Relaxed structures from a DFT study of interstitial H near the interface of Si3N4 on the polar faces of Al0.25Ga0.75N

They can include metastable forms and reference structures, such as a clean host or a free molecule. Learned potentials proposed many of the starting structures, and made any amorphous part.

A periodic cell (Al20Ga55H22N146Si50, charge +1), relaxed in r2SCAN:
293
Lattice="11.4786 0 0 -0.4415 11.4701 0 -0.3003 -0.2072 23.7841" pbc="T T T"
H 7.264 10.321 0.023
N 10.203 1.196 0.473
N 0.043 6.629 0.541
N 9.178 4.404 0.678
N 6.993 1.978 0.773
N 3.836 2.718 0.84
N 0.753 3.519 0.845
N 6.094 5.027 0.771
N 2.129 8.897 0.839
N 10.567 9.679 0.819
N 4.308 11.081 0.788
N 1.641 0.416 0.931
N 3.104 5.805 0.93
N 8.307 7.369 0.919
N 5.247 8.042 0.908
N 7.472 10.422 1.006
Ga 8.741 2.496 1.249
Ga 10.141 7.859 1.338
Al 9.254 10.964 1.318
Ga 6.547 0.281 1.438
Ga 3.358 0.897 1.447
Al 0.41 1.674 1.361
Ga 5.695 3.186 1.405
Ga 10.952 4.867 1.408
Ga 1.797 7.048 1.378
Al 0.844 10.189 1.413
Ga 2.584 4.102 1.464
Ga 7.84 5.571 1.45
Al 4.764 6.269 1.452
Ga 6.99 8.631 1.545
Ga 3.904 9.327 1.5
N 9.23 10.937 3.231
N 0.362 1.752 3.271
N 8.793 2.514 3.25
N 10.967 4.845 3.313
N 10.106 7.842 3.292
N 0.864 10.078 3.32
N 6.53 0.208 3.376
N 3.492 0.955 3.386
N 5.666 3.32 3.357
N 2.579 4.058 3.405
N 7.828 5.546 3.368
N 4.825 6.328 3.37
N 1.738 7.112 3.369
N 6.95 8.613 3.45
N 3.899 9.321 3.421
Ga 1.686 0.444 3.928
Ga 10.1 1.241 3.944
Ga 7.001 2.014 3.939
Al 3.044 5.83 3.931
Ga 10.551 9.65 3.931
Ga 3.905 2.755 3.991
Ga 0.808 3.516 3.969
Ga 9.204 4.285 3.955
Al 6.089 5.057 3.975
Ga -0.03 6.609 3.993
Ga 8.335 7.342 3.978
Al 5.218 8.078 4.015
Al 2.138 8.857 3.997
Ga 7.459 10.433 3.972
Ga 4.346 11.144 4.037
N 1.695 0.461 5.895
N 10.099 1.229 5.894
N 6.99 1.959 5.904
N 3.897 2.752 5.93
N 0.777 3.544 5.92
N 9.254 4.3 5.901
N 6.108 5.043 5.858
N 2.999 5.845 5.851
N -0.029 6.559 5.941
N 8.338 7.36 5.911
N 5.193 8.13 5.892
N 2.165 8.853 5.897
N 10.538 9.653 5.88
N 7.425 10.456 5.92
N 4.37 11.13 5.985
Al 6.549 0.214 6.531
Ga 8.764 2.499 6.515
Ga 5.671 3.26 6.535
Ga 2.571 4.051 6.524
Al 10.984 4.802 6.522
Ga 7.875 5.558 6.497
Ga 4.776 6.32 6.517
Al 1.722 7.096 6.492
Ga 10.115 7.874 6.53
Ga 6.979 8.643 6.502
Al 3.895 9.366 6.523
Ga 9.213 10.917 6.541
Ga 3.455 0.966 6.564
Ga 0.386 1.739 6.56
Ga 0.833 10.146 6.55
N 6.538 0.217 8.434
N 10.992 4.791 8.417
N 7.828 5.555 8.432
N 1.726 7.097 8.381
N 6.947 8.626 8.445
N 3.923 9.331 8.412
N 3.423 1.004 8.526
N 0.419 1.702 8.531
N 8.759 2.503 8.456
N 5.632 3.285 8.493
N 2.612 4.007 8.484
N 4.828 6.316 8.475
N 10.107 7.913 8.471
N 0.848 10.195 8.524
N 9.214 10.917 8.492
Ga 9.2 4.313 9.027
Al 6.108 5.034 9.046
Ga -0.04 6.604 9.021
Ga 8.316 7.361 9.01
Al 5.224 8.091 9.023
Ga 10.089 1.238 9.109
Ga 6.982 1.999 9.09
Al 3.899 2.759 9.101
Ga 0.842 3.519 9.131
Ga 3.022 5.815 9.085
Ga 2.154 8.859 9.106
Ga 7.429 10.409 9.077
Ga 4.31 11.137 9.058
Al 1.72 0.458 9.169
Ga 10.559 9.694 9.183
N 6.128 5.005 10.941
N -0.021 6.644 10.945
N 8.344 7.384 10.921
N 5.212 8.088 10.91
N 3.902 2.769 11.005
N 9.193 4.314 10.951
N 2.964 5.842 11.034
N 7.432 10.413 11.04
N 4.262 11.053 11.001
N 1.693 0.462 11.103
N 10.071 1.299 11.056
N 7.038 1.981 11.064
N 0.817 3.499 11.133
N 2.178 8.808 11.077
N 10.558 9.758 11.205
Ga 10.964 4.869 11.52
Ga 4.782 6.274 11.546
Ga 6.467 0.167 11.58
Al 8.785 2.581 11.576
Ga 5.672 3.235 11.624
Ga 7.86 5.622 11.573
Ga 10.098 7.904 11.595
Ga 6.984 8.6 11.552
Al 3.93 9.271 11.588
Ga 3.485 0.974 11.703
Al 0.351 1.713 11.656
Al 1.666 7.069 11.66
Ga 9.13 11.029 11.745
Ga 2.6 4.061 11.777
Ga 0.94 10.121 11.848
H 0.228 1.519 13.237
H 3.792 1.148 13.297
N 6.083 -0.009 13.411
N 8.933 2.951 13.385
N 4.998 6.114 13.449
N 6.977 8.29 13.444
N 10.788 5.204 13.452
N 8.068 5.776 13.492
N 1.39 7.148 13.536
N 9.99 7.822 13.493
N 4.057 8.698 13.54
N 5.567 3.149 13.721
N 2.944 4.277 13.658
N 9.009 0.007 13.798
N 1.567 9.835 13.811
H 6.54 3.393 13.945
H -0.021 4.538 13.864
Si 9.139 4.571 13.929
H 4.261 9.636 13.927
Si 8.39 7.418 13.992
Si 5.488 7.621 14.025
Si -0.218 6.843 14.106
Si 4.55 4.658 14.203
H 0.431 2.658 14.29
Si 2.382 8.346 14.27
H 9.307 10.981 14.346
Si 5.57 1.336 14.412
Si 6.946 11.188 14.472
Si 8.818 1.727 14.561
N 0.544 3.386 15.011
N 7.233 1.386 15.131
Si 2.164 3.9 15.116
Si 0.866 10.606 15.09
N 1.517 0.799 15.384
N 10.645 10.663 15.517
N 9.192 4.332 15.601
N 3.359 2.738 15.712
N 5.694 7.65 15.744
N 8.456 7.855 15.705
N 4.644 0.456 15.766
N 10.074 1.848 15.773
N 6.584 10.181 15.782
N 4.699 4.838 15.942
N -0.385 6.799 15.868
Si 10.603 3.468 16.023
N 2.821 8.046 15.966
Si -0.115 0.824 16.125
Si 3.016 1.176 16.143
H 9.027 5.128 16.202
N 1.94 5.261 16.25
Si 7.034 8.594 16.283
Si 9.79 7.578 16.735
Si 4.384 7.906 16.734
Si 4.536 3.344 16.831
N 1.238 10.007 16.751
Si 5.271 10.873 16.761
H 6.413 2.059 16.903
Si 3.433 5.384 17.049
Si 0.49 5.762 17.002
Si -0.415 10.209 17.134
Si 2.523 9.175 17.303
N 4.237 9.57 17.371
N 11.066 4.222 17.469
N 5.697 2.366 17.572
H 6.797 6.046 17.693
N 2.591 1.338 17.797
N 10.265 8.918 17.772
N -0.162 0.32 17.853
N 9.386 6.438 17.943
N 6.851 0.121 18.03
N 4.038 6.699 17.95
N 7.07 8.775 18.003
N 3.489 4.001 18.055
H 1.994 0.619 18.179
H 8.755 2.136 18.488
N 0.589 6.79 18.454
Si 7.914 5.992 18.649
Si 7.372 10.364 18.732
Si 2.664 2.726 18.79
Si 10.056 3.887 18.903
Si 5.928 1.291 18.999
N 9.638 2.208 18.99
N 8.353 4.433 19.2
Si 10.545 6.512 19.227
N 2.269 8.804 19.216
Si 10.359 0.688 19.279
H 3.278 8.65 19.431
N 8.98 10.667 19.364
Si 10.099 9.284 19.468
Si 6.492 8.132 19.561
Si 4.283 6.244 19.666
N 4.99 -0.047 19.82
N 1.28 3.008 19.818
Si 1.566 7.188 19.837
N 10.929 4.98 19.927
N 3.802 2.317 19.986
N 5.429 4.903 20.012
N 2.566 5.83 20.135
N 7.484 6.872 20.102
N 4.868 7.942 20.098
N 6.398 2.48 20.227
N 9.895 7.775 20.178
N 6.645 9.758 20.182
Si 7.119 4.039 20.302
N 2.157 0.326 20.391
N 0.023 9.869 20.35
Si 1.102 4.617 20.483
Si 1.741 10.095 20.484
Si 4.895 3.375 20.616
Si 3.789 0.766 20.664
Si 4.844 9.808 20.689
Si 1.124 1.595 20.922
H -0.344 10.698 20.857
N 10.997 0.905 20.999
Si 8.688 7.373 21.329
N 0.701 7.363 21.424
H 0.151 8.219 21.366
N 3.165 9.88 21.534
Si 7.29 10.105 21.785
N 8.377 0.288 22.013
N 7.349 4.318 22.035
N 0.765 4.823 22.188
N 9.543 6.025 22.212
N 8.218 8.751 22.179
N 4.083 0.952 22.339
N 4.511 3.654 22.269
N 5.554 10.18 22.28
H 7.576 0.825 22.369
Si 9.816 1.249 22.39
N 1.672 2.301 22.398
N 10.115 3.027 22.373
H 5.481 6.139 22.391
Si -0.173 6.231 22.522
Si 8.958 4.396 22.693
Si 5.768 4.752 22.808
Si 4.066 10.847 22.838
Si 3.427 2.422 22.909
Si 0.37 3.344 22.912
H 1.907 8.667 23.602
H 10.211 9.449 23.579
H 7.949 7.314 23.693
H 4.974 7.887 23.671

A periodic cell (Al20Ga55H22N146Si50, charge -1), relaxed in r2SCAN:
293
Lattice="11.4786 0 0 -0.4415 11.4701 0 -0.3003 -0.2072 23.7841" pbc="T T T"
H 7.259 10.366 0.012
N 10.197 1.208 0.478
N 0.058 6.641 0.544
N 9.187 4.417 0.681
N 6.992 1.998 0.798
N 3.823 2.741 0.844
N 0.751 3.53 0.84
N 6.108 5.047 0.777
N 2.13 8.912 0.833
N 10.566 9.692 0.814
N 4.304 11.098 0.785
N 8.313 7.383 0.913
N 5.246 8.057 0.892
N 1.635 0.43 0.956
N 3.108 5.818 0.957
N 7.465 10.439 0.999
Ga 8.748 2.509 1.231
Al 0.402 1.691 1.35
Ga 10.149 7.865 1.317
Al 9.249 10.979 1.3
Ga 6.53 0.293 1.414
Ga 3.362 0.913 1.426
Ga 5.686 3.21 1.386
Ga 10.96 4.885 1.394
Ga 7.85 5.584 1.441
Al 4.775 6.283 1.438
Ga 1.799 7.064 1.368
Al 0.843 10.199 1.403
Ga 2.573 4.111 1.456
Ga 6.99 8.645 1.52
Ga 3.907 9.346 1.482
N 9.229 10.944 3.224
N 0.357 1.764 3.27
N 8.794 2.524 3.251
N 10.969 4.855 3.31
N 10.107 7.85 3.284
N 0.863 10.082 3.318
N 6.529 0.215 3.368
N 3.493 0.965 3.381
N 5.662 3.332 3.354
N 2.575 4.067 3.407
N 7.832 5.556 3.368
N 4.831 6.34 3.366
N 1.739 7.122 3.37
N 6.951 8.621 3.436
N 3.9 9.328 3.413
Ga 1.686 0.454 3.906
Ga 10.097 1.248 3.934
Ga 6.999 2.023 3.918
Ga 9.207 4.293 3.945
Al 3.047 5.839 3.913
Ga 10.549 9.656 3.919
Ga 3.905 2.763 3.98
Ga 0.805 3.526 3.961
Al 6.092 5.066 3.965
Ga -0.029 6.617 3.984
Ga 8.336 7.352 3.965
Al 5.22 8.088 4.003
Al 2.141 8.864 3.988
Ga 7.456 10.442 3.956
Ga 4.345 11.153 4.023
N 3.002 5.849 5.844
N 1.695 0.464 5.885
N 10.098 1.23 5.89
N 6.989 1.962 5.895
N 3.897 2.755 5.926
N 0.776 3.548 5.918
N 9.255 4.303 5.898
N 6.109 5.048 5.853
N -0.029 6.562 5.938
N 8.338 7.365 5.905
N 5.194 8.135 5.885
N 2.167 8.857 5.892
N 10.537 9.655 5.873
N 7.424 10.459 5.913
N 4.371 11.133 5.979
Al 6.549 0.217 6.523
Ga 8.762 2.502 6.506
Ga 5.672 3.262 6.526
Ga 2.572 4.055 6.516
Al 10.984 4.805 6.518
Ga 7.876 5.561 6.489
Ga 4.777 6.324 6.51
Al 1.724 7.099 6.484
Ga 10.115 7.878 6.525
Ga 6.979 8.648 6.497
Al 3.896 9.37 6.516
Ga 0.833 10.149 6.541
Ga 9.212 10.918 6.536
Ga 3.455 0.967 6.555
Ga 0.386 1.74 6.551
N 6.539 0.214 8.428
N 8.759 2.501 8.45
N 10.993 4.789 8.414
N 7.828 5.553 8.426
N 1.727 7.096 8.375
N 6.946 8.625 8.442
N 3.924 9.329 8.406
N 3.424 0.999 8.519
N 0.418 1.699 8.523
N 5.633 3.283 8.485
N 2.612 4.005 8.478
N 4.829 6.315 8.47
N 10.107 7.911 8.467
N 0.846 10.189 8.514
N 9.213 10.912 8.489
Ga 9.2 4.31 9.026
Al 6.109 5.03 9.046
Ga -0.039 6.602 9.022
Ga 8.316 7.358 9.01
Al 5.223 8.09 9.025
Ga 10.088 1.233 9.106
Ga 6.982 1.996 9.088
Al 3.9 2.754 9.097
Ga 0.843 3.514 9.129
Ga 3.022 5.813 9.084
Ga 2.155 8.857 9.108
Ga 7.429 10.407 9.083
Ga 4.312 11.133 9.063
Al 1.719 0.45 9.162
Ga 10.56 9.691 9.189
N 9.194 4.307 10.948
N 6.129 4.995 10.938
N -0.02 6.637 10.942
N 8.342 7.375 10.917
N 5.209 8.083 10.91
N 10.068 1.289 11.05
N 3.905 2.758 10.994
N 2.963 5.837 11.029
N 7.431 10.406 11.044
N 4.266 11.044 11.003
N 1.685 0.445 11.08
N 7.041 1.975 11.058
N 0.817 3.487 11.128
N 2.179 8.802 11.073
N 10.558 9.748 11.206
Ga 10.967 4.861 11.526
Ga 6.465 0.163 11.596
Al 0.354 1.696 11.648
Al 8.787 2.573 11.577
Ga 5.67 3.221 11.629
Ga 7.859 5.615 11.584
Ga 4.782 6.267 11.551
Ga 10.095 7.894 11.604
Ga 6.982 8.589 11.562
Al 3.927 9.263 11.608
Ga 3.47 0.961 11.709
Al 1.667 7.066 11.669
Ga 2.605 4.05 11.778
Ga 9.131 11.019 11.764
Ga 0.944 10.112 11.872
H 0.237 1.477 13.223
H 3.669 1.101 13.279
N 6.105 0.012 13.428
N 8.947 2.934 13.383
N 10.791 5.194 13.447
N 5.004 6.101 13.442
N 6.974 8.271 13.443
N 8.072 5.76 13.497
N 1.384 7.147 13.533
N 9.983 7.81 13.494
N 2.956 4.261 13.645
N 4.052 8.686 13.55
N 5.585 3.131 13.722
N 9.032 -0.019 13.801
N 1.568 9.827 13.81
H 6.557 3.391 13.932
H -0.018 4.527 13.87
Si 9.148 4.557 13.934
Si 8.387 7.409 14.016
Si 5.483 7.609 14.041
H 4.253 9.615 13.959
Si -0.219 6.835 14.115
Si 4.556 4.647 14.206
H 0.44 2.628 14.286
Si 2.373 8.331 14.316
H 9.335 10.962 14.358
Si 5.634 1.343 14.469
Si 6.967 11.163 14.495
Si 8.855 1.708 14.565
N 0.55 3.376 14.981
Si 2.173 3.88 15.109
Si 0.898 10.601 15.112
N 7.283 1.372 15.156
N 1.538 0.8 15.397
N 10.67 10.65 15.525
N 9.205 4.309 15.599
N 3.381 2.734 15.702
N 5.676 7.635 15.745
N 8.453 7.843 15.722
N 4.682 0.484 15.777
N 10.106 1.828 15.766
N 6.595 10.154 15.793
N 4.711 4.831 15.929
N -0.385 6.787 15.861
Si 10.624 3.45 16.024
N 2.776 8.001 15.992
Si -0.093 0.801 16.151
Si 3.04 1.179 16.158
H 9.042 5.098 16.213
N 1.938 5.232 16.221
Si 7.015 8.557 16.328
Si 4.349 7.9 16.736
N 1.273 10.001 16.739
Si 4.553 3.347 16.841
Si 9.805 7.578 16.751
Si 5.275 10.854 16.783
H 6.46 2.093 16.907
Si 3.428 5.39 17.028
Si 0.503 5.744 17
Si -0.373 10.187 17.148
N 4.203 9.577 17.275
Si 2.489 9.137 17.448
N 11.081 4.2 17.46
N 5.746 2.397 17.577
H 6.832 6.033 17.712
N 2.639 1.365 17.811
N 10.294 8.91 17.793
N -0.148 0.3 17.865
N 9.423 6.428 17.941
N 4.018 6.683 17.938
N 6.87 0.085 18.043
N 3.494 4.004 18.035
N 7.018 8.706 18.038
H 2.126 0.611 18.244
N 0.629 6.736 18.43
H 8.754 2.138 18.498
Si 7.956 5.992 18.66
Si 2.657 2.761 18.809
Si 7.353 10.282 18.757
Si 10.076 3.875 18.91
Si 6.016 1.317 19.001
N 9.65 2.191 18.973
N 8.375 4.411 19.174
Si 10.594 6.514 19.222
N 2.075 8.84 19.184
Si 10.347 0.662 19.278
H 4.272 9.383 19.391
N 8.97 10.641 19.367
Si 10.13 9.292 19.508
Si 4.312 6.123 19.662
Si 6.403 8.012 19.679
N 1.224 3.013 19.784
Si 1.661 7.234 19.79
N 5.032 0.188 19.86
N 10.929 4.98 19.932
N 5.471 4.78 19.963
N 3.696 2.429 20.102
N 2.548 5.764 20.104
N 7.574 6.838 20.116
N 9.948 7.77 20.185
N 6.619 9.697 20.197
N 2.143 0.343 20.337
N 6.465 2.454 20.252
Si 7.126 4.053 20.276
N 4.963 7.503 20.302
Si 1.734 10.079 20.445
Si 1.122 4.64 20.458
N -0.015 9.897 20.468
Si 4.774 10.001 20.562
Si 3.748 0.84 20.677
Si 4.948 3.321 20.654
Si 1.113 1.604 20.891
N 10.979 0.929 20.999
H -0.381 10.706 20.984
Si 8.725 7.373 21.324
N 0.754 7.358 21.419
H 0.224 8.229 21.366
N 3.114 9.96 21.561
Si 7.248 10.078 21.775
N 8.377 0.273 22.008
N 7.376 4.322 22.032
N 0.777 4.824 22.184
N 9.576 6.036 22.231
N 8.215 8.74 22.192
N 5.525 10.244 22.242
H 7.558 0.83 22.277
N 4.567 3.647 22.308
N 4.046 0.98 22.363
Si 9.804 1.255 22.36
N 1.654 2.305 22.388
N 10.11 3.035 22.381
H 5.514 6.147 22.374
Si -0.137 6.246 22.494
Si 8.975 4.413 22.682
Si 5.804 4.768 22.799
Si 4.027 10.857 22.809
Si 3.417 2.453 22.899
Si 0.365 3.351 22.894
H 1.908 8.686 23.595
H 10.207 9.458 23.573
H 7.957 7.34 23.684
H 4.966 7.902 23.653

A periodic cell (Al20Ga55H22N146Si50, charge -1), relaxed in r2SCAN:
293
Lattice="11.4786 0 0 -0.4415 11.4701 0 -0.3003 -0.2072 23.7841" pbc="T T T"
H 7.268 10.297 0.043
N 10.185 1.186 0.49
N 0.025 6.611 0.536
N 9.161 4.39 0.68
N 6.987 1.959 0.795
N 3.833 2.681 0.801
N 0.74 3.502 0.84
N 6.084 5.003 0.767
N 10.551 9.667 0.825
N 4.285 11.066 0.821
N 3.094 5.783 0.948
N 8.29 7.356 0.928
N 5.23 8.026 0.925
N 2.113 8.88 0.853
N 1.623 0.401 0.967
N 7.455 10.408 1.028
Ga 8.737 2.48 1.243
Ga 10.127 7.841 1.325
Al 9.237 10.956 1.315
Ga 6.513 0.259 1.425
Ga 3.349 0.882 1.441
Al 0.391 1.664 1.357
Ga 5.674 3.165 1.383
Ga 2.581 4.064 1.427
Ga 10.942 4.856 1.391
Ga 7.825 5.557 1.44
Al 4.758 6.251 1.44
Ga 1.781 7.032 1.354
Al 0.832 10.168 1.414
Ga 6.972 8.616 1.549
Ga 3.884 9.311 1.514
N 9.218 10.925 3.238
N 0.345 1.744 3.277
N 8.781 2.503 3.258
N 10.955 4.833 3.308
N 10.094 7.83 3.292
N 0.849 10.061 3.33
N 6.517 0.195 3.38
N 3.479 0.945 3.392
N 5.651 3.307 3.352
N 2.57 4.039 3.389
N 7.816 5.534 3.369
N 4.817 6.315 3.37
N 1.726 7.097 3.366
N 3.887 9.305 3.441
N 6.938 8.6 3.461
Ga 1.673 0.433 3.914
Ga 10.086 1.23 3.943
Ga 6.987 2.002 3.926
Ga 9.194 4.275 3.948
Al 3.032 5.813 3.908
Ga 10.536 9.636 3.929
Ga 3.893 2.743 3.985
Ga 0.798 3.508 3.956
Al 6.077 5.042 3.968
Ga -0.041 6.596 3.984
Ga 8.323 7.33 3.973
Al 5.206 8.063 4.017
Al 2.125 8.84 3.995
Ga 7.445 10.424 3.969
Ga 4.333 11.133 4.035
N 2.99 5.833 5.844
N 1.684 0.451 5.893
N 10.086 1.218 5.899
N 6.978 1.95 5.904
N 3.886 2.742 5.931
N 0.767 3.536 5.917
N 9.245 4.291 5.902
N 6.098 5.033 5.857
N -0.039 6.549 5.94
N 8.328 7.351 5.913
N 5.183 8.119 5.899
N 2.154 8.841 5.899
N 10.525 9.642 5.883
N 7.412 10.448 5.925
N 4.36 11.122 5.99
Al 6.537 0.206 6.533
Ga 8.751 2.491 6.514
Ga 5.66 3.25 6.534
Ga 2.561 4.042 6.52
Al 10.975 4.793 6.519
Ga 7.865 5.549 6.494
Ga 4.764 6.309 6.515
Al 1.713 7.085 6.488
Ga 10.105 7.864 6.531
Ga 6.97 8.636 6.504
Al 3.883 9.358 6.523
Ga 0.821 10.135 6.547
Ga 9.201 10.907 6.545
Ga 3.444 0.955 6.564
Ga 0.376 1.73 6.554
N 6.528 0.214 8.438
N 10.985 4.786 8.417
N 7.819 5.549 8.431
N 1.718 7.091 8.379
N 6.939 8.624 8.45
N 3.912 9.328 8.413
N 3.413 0.997 8.528
N 0.409 1.696 8.525
N 8.749 2.498 8.458
N 5.623 3.279 8.493
N 2.603 4 8.484
N 4.82 6.311 8.477
N 10.099 7.904 8.474
N 0.837 10.184 8.519
N 9.203 10.908 8.498
Ga 9.192 4.31 9.029
Ga -0.045 6.598 9.029
Ga 8.307 7.355 9.015
Al 5.214 8.091 9.025
Ga 10.081 1.23 9.11
Ga 6.972 1.995 9.1
Al 3.891 2.751 9.109
Ga 0.833 3.51 9.132
Al 6.101 5.027 9.051
Ga 3.011 5.809 9.087
Ga 2.146 8.854 9.115
Ga 7.416 10.409 9.092
Ga 4.301 11.132 9.075
Al 1.707 0.446 9.166
Ga 10.553 9.687 9.193
N 6.124 5.001 10.943
N 8.336 7.381 10.924
N 5.204 8.099 10.909
N 3.897 2.764 11.008
N 9.189 4.318 10.952
N 2.957 5.842 11.032
N -0.021 6.641 10.952
N 4.255 11.054 11.015
N 1.667 0.445 11.08
N 10.062 1.292 11.052
N 7.034 1.987 11.072
N 0.809 3.491 11.131
N 2.174 8.806 11.084
N 7.416 10.42 11.054
N 10.553 9.748 11.21
Ga 10.963 4.866 11.531
Ga 4.779 6.286 11.533
Ga 6.448 0.18 11.62
Al 8.787 2.581 11.576
Ga 5.661 3.231 11.644
Ga 7.853 5.623 11.591
Ga 10.092 7.897 11.607
Ga 6.978 8.601 11.562
Al 3.921 9.274 11.614
Ga 3.449 0.964 11.728
Al 0.345 1.699 11.653
Al 1.666 7.071 11.682
Ga 2.595 4.056 11.781
Ga 9.127 11.019 11.762
Ga 0.939 10.117 11.882
H 0.234 1.501 13.233
H 3.568 1.095 13.287
N 8.989 2.943 13.377
N 5.009 6.149 13.416
N 6.984 8.297 13.447
N 6.076 0.059 13.456
N 10.798 5.208 13.46
N 8.077 5.772 13.508
N 9.987 7.82 13.5
N 1.392 7.156 13.552
N 4.058 8.712 13.561
N 2.931 4.309 13.651
N 9.057 -0.034 13.786
N 5.586 3.184 13.752
N 1.579 9.83 13.832
H 6.556 3.473 13.937
H -0.005 4.544 13.875
Si 9.158 4.565 13.936
Si 8.391 7.428 14.022
Si 5.49 7.645 14.043
H 4.252 9.647 13.958
Si -0.214 6.851 14.125
Si 4.526 4.721 14.182
H 0.471 2.658 14.302
Si 2.383 8.341 14.337
H 9.35 10.933 14.34
Si 5.698 1.408 14.539
Si 8.907 1.698 14.538
Si 6.972 11.187 14.482
N 0.572 3.399 15.008
N 7.353 1.381 15.12
Si 2.19 3.92 15.139
Si 0.934 10.61 15.141
N 1.572 0.815 15.394
N 10.707 10.659 15.546
N 9.196 4.311 15.607
N 3.428 2.774 15.697
N 5.694 7.668 15.75
N 8.457 7.888 15.725
N 4.725 0.563 15.848
N 10.135 1.836 15.764
N 6.584 10.203 15.795
N 4.637 4.966 15.885
N -0.391 6.804 15.872
Si 10.632 3.461 16.026
N 2.792 8.016 16.02
Si -0.059 0.815 16.154
Si 3.061 1.225 16.17
H 9.078 5.124 16.2
N 1.927 5.229 16.307
Si 7.022 8.622 16.317
H 7.006 3.308 16.742
Si 4.657 3.461 16.731
Si 4.364 7.924 16.739
Si 9.805 7.618 16.757
N 1.304 10.019 16.784
Si 5.279 10.893 16.83
Si 0.472 5.759 17.026
Si 3.426 5.406 17.084
N 6.191 2.915 17.193
Si -0.349 10.207 17.175
N 4.243 9.577 17.329
N 11.048 4.223 17.468
Si 2.526 9.171 17.513
H 6.815 6.073 17.657
N 2.56 1.391 17.793
N 10.296 8.935 17.808
N -0.133 0.327 17.871
N 9.397 6.462 17.937
N 6.867 0.195 18.037
N 3.609 3.968 18.04
N 4.056 6.707 17.974
N 7.027 8.822 18.024
H 1.976 0.663 18.179
H 8.948 2.103 18.211
H 4.781 1.416 18.313
Si 6.174 1.738 18.498
N 0.58 6.748 18.453
Si 7.919 6.04 18.629
Si 2.713 2.736 18.816
Si 7.341 10.417 18.804
Si 10.044 3.901 18.912
N 9.642 2.21 18.952
N 8.354 4.478 19.181
Si 10.546 6.525 19.246
N 2.108 8.808 19.237
Si 10.369 0.696 19.291
N 8.981 10.698 19.369
Si 10.099 9.313 19.521
Si 6.457 8.171 19.6
Si 4.256 6.253 19.698
N 1.29 3.025 19.805
Si 1.583 7.243 19.808
N 4.168 10.871 19.846
N 10.912 4.977 19.938
N 6.414 2.558 20.027
N 3.732 2.279 20.097
N 5.399 4.912 20.052
N 2.54 5.823 20.116
N 7.459 6.873 20.086
N 9.857 7.781 20.183
N 4.862 7.861 20.192
N 6.671 9.75 20.211
Si 7.091 4.131 20.269
N 2.128 0.29 20.413
Si 1.109 4.63 20.468
N -0.027 9.865 20.474
Si 1.756 10.039 20.507
Si 3.82 0.642 20.57
Si 4.903 3.325 20.579
Si 4.524 9.528 20.808
Si 1.141 1.577 20.912
N 10.969 0.951 20.998
H -0.375 10.685 20.981
Si 8.652 7.367 21.332
N 0.664 7.325 21.401
H 0.165 8.218 21.377
N 2.949 9.627 21.829
Si 7.175 10.036 21.81
N 7.342 4.301 22.019
N 8.328 0.237 22.067
N 0.752 4.804 22.185
N 9.521 6.01 22.215
N 8.144 8.693 22.238
N 4.094 0.849 22.294
N 4.574 3.562 22.262
N 5.446 9.993 22.329
H 7.543 0.786 22.441
Si 9.778 1.229 22.371
N 1.665 2.277 22.402
N 10.089 3.014 22.388
H 5.448 6.105 22.408
Si -0.19 6.217 22.49
Si 8.947 4.383 22.683
Si 3.445 2.333 22.845
Si 5.762 4.715 22.792
Si 0.365 3.321 22.896
Si 3.969 10.736 22.851
H 1.94 8.704 23.613
H 10.202 9.439 23.584
H 7.93 7.342 23.701
H 4.96 7.917 23.69
